Relaxed surfaces of ScPd (Pm-3m)

Miller indices refer to the conventional cell with roughly a = 3.3 Å. A slab's termination, or an adsorbate's site, needn't be the most stable one. Unless it was free, the lattice is the bulk crystal's, which may come from another functional.

A (110) slab (6 Pd and 6 Sc atoms), relaxed in r2SCAN:
12
Lattice="3.2942 0 0 0 4.6587 0 0 0 26.5469" pbc="T T F"
Sc 0 2.329 7.425
Pd 1.647 0 7.676
Pd 1.647 2.329 9.714
Sc 0 0 9.796
Sc 0 2.329 12.092
Pd 1.647 0 12.151
Pd 1.647 2.329 14.396
Sc 0 0 14.455
Pd 1.647 0 16.832
Sc 0 2.329 16.751
Pd 1.647 2.329 18.871
Sc 0 0 19.122

A (110) slab with Sc2 beyond the crystal's formula (12 Pd and 14 Sc atoms), relaxed in r2SCAN:
26
Lattice="3.2942 0 0 0 9.3175 0 0 0 28.8762" pbc="T T F"
Sc 0 2.124 7.507
Sc 0 7.193 7.507
Pd 1.647 0 7.761
Pd 1.647 2.353 9.726
Sc 0 4.659 9.669
Pd 1.647 6.964 9.726
Sc 0 0 9.928
Pd 1.647 4.659 11.982
Sc 0 2.375 12.104
Sc 0 6.943 12.104
Pd 1.647 0 12.187
Sc 0 0 14.438
Pd 1.647 2.341 14.438
Sc 0 4.659 14.438
Pd 1.647 6.976 14.438
Pd 1.647 0 16.689
Sc 0 2.375 16.772
Sc 0 6.943 16.772
Pd 1.647 4.659 16.895
Sc 0 0 18.949
Pd 1.647 2.353 19.15
Pd 1.647 6.964 19.15
Sc 0 4.659 19.207
Pd 1.647 0 21.115
Sc 0 2.124 21.369
Sc 0 7.193 21.369
